Relaxed structures: Cmc21 Al4CO4(110) on Fd-3m Si(111)

2 cells of Al4CO4(110) on 7 of Si(111), with [1-12] along [2-31]; the film is strained by −0.9% and −3.0% in the plane and +1.6% along its normal. The learned potential PET-MAD placed the film on the substrate, for up to three pairs of terminations. DFT then relaxed up to 6 Å on each side of the interface, with the rest of the substrate held and the rest of the film rigid, and the same atoms of each slab alone.

The interface (64 Al, 16 C, 7 H, 64 O and 112 Si atoms), relaxed in r2SCAN+rVV10:
263
Lattice="-1.9202 9.9774 0 -7.6806 -6.6516 0 0 0 60.48" pbc="T T F"
H -5.749 -3.32 7.414
H -7.669 0.006 7.414
H -3.829 0.006 7.414
H -9.589 3.332 7.414
H -5.749 3.332 7.414
H -1.909 3.332 7.414
H -3.829 6.657 7.414
Si -5.752 -3.322 8.908
Si -7.672 0.004 8.908
Si -3.832 0.004 8.908
Si -9.592 3.33 8.908
Si -5.752 3.33 8.908
Si -1.911 3.33 8.908
Si -3.832 6.655 8.908
Si -7.673 -2.215 9.664
Si -3.833 -2.215 9.664
Si -5.753 1.111 9.664
Si -1.913 1.111 9.664
Si -7.673 4.437 9.664
Si -3.833 4.437 9.664
Si -1.912 7.763 9.664
Si -7.671 -2.214 12.013
Si -3.831 -2.214 12.013
Si -5.751 1.112 12.013
Si -1.911 1.112 12.013
Si -7.671 4.438 12.013
Si -3.831 4.438 12.013
Si -1.911 7.764 12.013
Si -7.671 -4.431 12.793
Si -5.751 -1.106 12.793
Si -1.911 -1.106 12.793
Si -7.671 2.22 12.793
Si -3.831 2.22 12.793
Si -5.751 5.546 12.793
Si -1.91 5.546 12.793
Si -7.681 -4.434 15.14
Si -5.76 -1.109 15.14
Si -1.92 -1.109 15.14
Si -7.681 2.217 15.14
Si -3.84 2.217 15.14
Si -5.76 5.543 15.14
Si -1.92 5.543 15.14
Si -5.76 -3.326 15.924
Si -7.681 0 15.924
Si -3.84 0 15.924
Si 0 0 15.924
Si -5.76 3.326 15.924
Si -1.92 3.326 15.924
Si -3.84 6.652 15.924
Si -5.76 -3.326 18.275
Si -7.681 0 18.275
Si -3.84 0 18.275
Si 0 0 18.275
Si -5.76 3.326 18.275
Si -1.92 3.326 18.275
Si -3.84 6.652 18.275
Si -7.681 -2.217 19.059
Si -3.84 -2.217 19.059
Si -5.76 1.109 19.059
Si -1.92 1.109 19.059
Si -7.681 4.434 19.059
Si -3.84 4.434 19.059
Si -1.92 7.76 19.059
Si -7.681 -2.217 21.411
Si -3.84 -2.217 21.411
Si -5.76 1.109 21.411
Si -1.92 1.109 21.411
Si -7.681 4.434 21.411
Si -3.84 4.434 21.411
Si -1.92 7.76 21.411
Si -7.681 -4.434 22.195
Si -5.76 -1.109 22.195
Si -1.92 -1.109 22.195
Si -7.681 2.217 22.195
Si -3.84 2.217 22.195
Si -5.76 5.543 22.195
Si -1.92 5.543 22.195
Si -7.681 -4.434 24.546
Si -5.76 -1.109 24.546
Si -1.92 -1.109 24.546
Si -7.681 2.217 24.546
Si -3.84 2.217 24.546
Si -5.76 5.543 24.546
Si -1.92 5.543 24.546
Si -5.76 -3.326 25.33
Si -7.681 0 25.33
Si -3.84 0 25.33
Si 0 0 25.33
Si -5.76 3.326 25.33
Si -1.92 3.326 25.33
Si -3.84 6.652 25.33
Si -5.821 3.335 27.645
Si -5.772 -3.313 27.714
Si -7.674 -0.028 27.699
Si -3.815 -0.038 27.681
Si -1.899 3.305 27.682
Si -3.861 6.694 27.712
Si -1.922 9.969 27.691
Si -5.721 1.11 28.349
Si -3.869 4.424 28.262
Si -7.69 -2.23 28.548
Si -1.916 1.078 28.487
Si -7.718 4.452 28.495
Si -1.901 7.758 28.514
Si -3.865 -2.214 28.614
Si -3.988 4.45 30.545
Si -5.619 1.141 30.645
Si -7.7 -2.262 30.925
Si -1.832 1.225 30.88
Si -7.796 4.546 30.86
Si -1.846 7.773 30.943
Si -3.996 -2.197 31.096
Si -1.956 -1.062 31.317
Si -2.079 5.44 31.397
Si -7.477 2.299 31.458
Si -3.757 2.346 31.55
Si -5.789 5.464 31.641
Si -5.934 -0.908 31.777
Si -7.693 -4.419 31.996
O -2.574 5.276 33.018
O -6.855 2.245 33.052
Al -6.21 3.889 33.727
Al -6.707 0.555 33.794
Al -2.938 3.573 33.88
Al -2.309 6.793 33.925
O -7.663 4.526 34.345
O -3.7 7.71 34.257
O -2.608 1.707 34.693
C -8.328 0.27 34.793
O -5.237 0.532 34.83
C -4.632 3.647 34.803
O -1.377 3.873 34.78
O -6.378 -2.025 35.073
Al -0.986 2.184 35.15
Al -5.004 -1.129 35.425
Al -7.993 -1.539 35.481
Al -4.214 1.862 35.468
Al -7.796 4.667 36.048
Al -3.923 7.96 35.984
Al -8.498 1.523 36.234
Al -4.716 4.848 36.259
O -6.329 5.514 36.648
O -2.463 8.817 36.577
C -7.638 -4.817 36.68
C -3.708 -1.47 36.695
O -7.524 2.99 36.713
O -3.677 6.301 36.682
O -4.174 1.548 37.243
O -8.105 -1.786 37.269
Al -4.283 -3.023 37.685
Al -0.44 0.273 37.664
O -8.029 0.881 37.837
O -4.202 4.216 37.85
Al -7.493 -3.359 37.869
Al -3.603 -0.029 37.891
O -5.84 -2.972 38.446
O -1.97 0.31 38.479
Al -7.455 2.459 38.46
Al -3.608 5.791 38.452
Al -4.398 2.691 38.649
Al -8.245 -0.638 38.651
O -8.951 3.249 39.071
O -5.104 6.591 39.071
C -6.004 2.389 39.65
C -2.163 5.715 39.65
O -7.956 -3.221 39.657
O -6.791 -0.714 39.723
O -4.115 0.104 39.657
O -2.951 2.612 39.723
Al -6.357 -2.426 40.067
Al -2.517 0.9 40.067
Al -5.725 0.589 40.314
Al -1.885 3.915 40.314
Al -9.21 3.398 40.846
Al -5.37 6.724 40.846
Al -6.132 3.587 41.094
Al -2.292 6.913 41.094
O -7.764 4.263 41.437
O -3.924 7.589 41.437
C -5.193 -2.724 41.509
C -1.353 0.601 41.509
O -8.955 1.735 41.501
O -5.115 5.061 41.501
O -5.639 0.303 42.093
O -1.799 3.629 42.093
Al -5.724 -4.271 42.504
Al -1.884 -0.945 42.504
Al -5.071 -1.293 42.71
Al -1.231 2.033 42.71
O -5.638 2.989 42.7
O -1.798 6.315 42.7
O -7.266 -4.259 43.295
O -3.425 -0.933 43.295
Al -8.884 1.245 43.279
Al -5.044 4.571 43.279
Al -5.837 1.454 43.481
Al -1.997 4.779 43.481
O -6.537 5.366 43.896
O -2.696 8.691 43.896
O -8.231 -1.961 44.55
O -5.555 -1.142 44.484
C -7.443 1.142 44.477
O -4.391 1.365 44.55
O -1.714 2.184 44.484
C -3.603 4.468 44.477
Al -7.796 -3.672 44.894
Al -3.956 -0.346 44.894
Al -7.165 -0.657 45.141
Al -3.325 2.668 45.141
Al -6.809 5.478 45.673
Al -2.969 8.803 45.673
Al -7.572 2.34 45.921
Al -3.731 5.666 45.921
C -6.632 -3.971 46.336
C -2.792 -0.645 46.336
O -9.203 3.017 46.264
O -6.554 3.814 46.328
O -5.363 6.342 46.264
O -2.714 7.14 46.328
O -7.079 -0.944 46.92
O -3.239 2.382 46.92
Al -7.151 -5.516 47.347
Al -3.311 -2.19 47.347
O -7.081 1.735 47.515
O -3.24 5.061 47.515
Al -6.505 -2.536 47.55
Al -2.664 0.79 47.55
O -4.85 -2.196 48.148
O -1.01 1.13 48.148
Al -6.492 3.309 48.108
Al -2.651 6.634 48.108
Al -7.257 0.201 48.308
Al -3.417 3.527 48.308
O -7.953 4.148 48.737
O -4.113 7.474 48.737
O -6.99 -2.375 49.316
C -8.873 -0.109 49.277
O -5.803 0.113 49.346
O -3.15 0.951 49.316
C -5.033 3.217 49.277
O -1.962 3.439 49.346
Al -5.391 -1.577 49.735
Al -1.551 1.749 49.735
Al -4.785 1.441 50.009
Al -0.945 4.766 50.009
Al -8.216 4.091 50.543
Al -4.375 7.417 50.543
Al -9.014 1.185 50.593
Al -5.174 4.51 50.593
O -7.969 2.442 50.993
O -4.129 5.767 50.993
C -4.2 -1.909 51.202
C -0.36 1.416 51.202
O -6.775 5.003 51.177
O -2.934 8.329 51.177
O -8.498 -2.168 51.702
O -4.657 1.158 51.702
Al -4.965 -3.419 52.029
Al -1.125 -0.093 52.029
Al -7.779 -3.617 52.197
Al -3.939 -0.292 52.197
O -6.306 -3.493 53.053
O -2.466 -0.167 53.053

The strained slab of Cmc21 Al4CO4(110) alone (64 Al, 16 C and 64 O atoms), relaxed in r2SCAN+rVV10:
144
Lattice="-1.9202 9.9774 0 -7.6806 -6.6516 0 0 0 33.6" pbc="T T F"
O -6.559 2.136 6.74
O -2.719 5.462 6.741
Al -6.223 3.577 7.598
Al -2.383 6.903 7.599
Al -6.811 0.824 7.771
Al -2.971 4.149 7.771
O -7.552 4.496 8.094
O -3.711 7.822 8.094
C -8.414 0.273 8.588
O -5.278 0.488 8.611
C -4.573 3.598 8.588
O -1.438 3.814 8.611
O -6.411 -2.023 8.776
O -2.571 1.303 8.776
Al -8.005 -1.542 9.248
Al -5.034 -1.164 9.217
Al -4.165 1.784 9.248
Al -1.193 2.162 9.217
Al -7.806 4.651 9.793
Al -3.965 7.977 9.793
Al -8.579 1.494 10.066
Al -4.739 4.82 10.066
C -7.606 -4.823 10.519
C -3.766 -1.497 10.519
O -7.559 2.963 10.482
O -6.349 5.474 10.451
O -3.719 6.289 10.482
O -2.508 8.799 10.451
O -8.096 -1.794 11.052
O -4.256 1.532 11.051
Al -4.297 -3.056 11.493
Al -0.457 0.27 11.494
O -8.044 0.868 11.646
O -4.204 4.194 11.646
Al -7.482 -3.36 11.687
Al -3.641 -0.035 11.687
O -5.844 -2.99 12.272
O -2.004 0.336 12.272
Al -7.468 2.453 12.251
Al -3.628 5.779 12.251
Al -8.263 -0.651 12.454
Al -4.423 2.674 12.454
O -8.963 3.236 12.882
O -5.123 6.562 12.882
O -7.977 -3.224 13.463
O -6.813 -0.717 13.53
O -4.137 0.102 13.463
C -6.026 2.386 13.456
O -2.973 2.609 13.53
C -2.185 5.712 13.456
Al -6.379 -2.429 13.873
Al -2.538 0.897 13.873
Al -5.747 0.586 14.121
Al -1.907 3.912 14.121
Al -9.232 3.396 14.653
Al -5.392 6.722 14.653
Al -6.154 3.584 14.9
Al -2.314 6.91 14.9
O -7.785 4.26 15.244
O -3.945 7.586 15.244
C -5.215 -2.727 15.315
C -1.374 0.599 15.315
O -8.977 1.732 15.307
O -5.136 5.058 15.307
O -5.661 0.3 15.899
O -1.821 3.626 15.899
Al -5.746 -4.274 16.311
Al -1.906 -0.948 16.311
Al -5.093 -1.295 16.517
Al -1.252 2.03 16.517
O -5.66 2.987 16.506
O -1.819 6.312 16.506
O -7.287 -4.261 17.102
O -3.447 -0.936 17.102
Al -8.906 1.242 17.085
Al -5.066 4.568 17.085
Al -5.859 1.451 17.288
Al -2.019 4.777 17.288
O -6.558 5.363 17.703
O -2.718 8.689 17.703
O -5.576 -1.145 18.291
C -7.465 1.14 18.283
O -1.736 2.181 18.291
C -3.625 4.465 18.283
O -8.252 -1.964 18.356
O -4.412 1.362 18.356
Al -7.818 -3.675 18.7
Al -3.978 -0.349 18.7
Al -7.186 -0.66 18.948
Al -3.346 2.666 18.948
Al -6.831 5.475 19.48
Al -2.991 8.801 19.48
Al -7.593 2.337 19.727
Al -3.753 5.663 19.727
C -6.654 -3.974 20.142
C -2.814 -0.648 20.142
O -9.225 3.014 20.071
O -6.576 3.811 20.134
O -5.385 6.34 20.071
O -2.736 7.137 20.134
O -7.101 -0.946 20.726
O -3.26 2.379 20.726
Al -7.173 -5.518 21.154
Al -3.333 -2.192 21.154
O -7.103 1.732 21.322
O -3.262 5.058 21.322
Al -6.527 -2.539 21.357
Al -2.686 0.787 21.357
Al -6.513 3.306 21.915
Al -2.673 6.632 21.915
O -4.872 -2.198 21.954
O -1.031 1.127 21.954
Al -7.279 0.198 22.115
Al -3.438 3.524 22.115
O -7.975 4.145 22.543
O -4.135 7.471 22.543
O -7.012 -2.377 23.122
C -8.895 -0.111 23.084
O -3.172 0.948 23.122
C -5.054 3.214 23.084
O -5.824 0.111 23.152
O -1.984 3.436 23.152
Al -5.413 -1.58 23.541
Al -1.573 1.746 23.541
Al -4.807 1.438 23.815
Al -0.967 4.764 23.815
Al -8.238 4.088 24.35
Al -4.397 7.414 24.35
Al -9.036 1.182 24.399
Al -5.196 4.508 24.399
O -7.991 2.439 24.8
O -4.151 5.764 24.8
C -4.222 -1.912 25.009
C -0.382 1.414 25.009
O -6.797 5.001 24.983
O -2.956 8.326 24.983
O -8.519 -2.17 25.509
O -4.679 1.155 25.509
Al -4.987 -3.422 25.835
Al -1.146 -0.096 25.835
Al -7.801 -3.62 26.004
Al -3.96 -0.294 26.004
O -6.328 -3.496 26.859
O -2.487 -0.17 26.859
